Relaxed point defects in Yb2Pd2Cd (P4/mbm)

Each is one defect in a periodic cell, named by the atoms that it adds and removes. Nearby atoms may have rearranged, and its site needn't be the most stable one. Unless it was free, the lattice is the bulk crystal's, which may come from another functional.

One interstitial H atom (Cd4HPd8Yb8), relaxed in r2SCAN with the lattice free:
21
Lattice="0 0 -7.6327 -7.5641 -0.0128 19.0817 0.0128 7.5649 -19.0817" pbc="T T T"
Yb -2.503 6.262 -15.295
Pd -0.984 4.767 -13.384
Yb -2.525 6.222 -11.478
Pd -0.984 4.767 -9.572
Pd -4.789 6.513 -9.547
Yb -1.226 2.524 -7.662
Cd -3.781 3.752 -5.751
Pd -4.789 6.513 -5.777
Cd -7.546 7.519 -5.748
Yb -1.27 2.48 -3.845
Yb -6.276 5.019 -3.845
Pd -2.782 0.962 -1.929
Cd -3.781 3.752 -1.94
Cd -7.546 7.519 -1.943
H -2.807 0.935 -0.029
Yb -6.29 5.008 -0.029
Pd -2.782 0.962 1.871
Yb -5.047 1.234 3.787
Pd -6.549 2.746 5.698
Yb -5.086 1.212 7.604
Pd -6.549 2.746 9.509
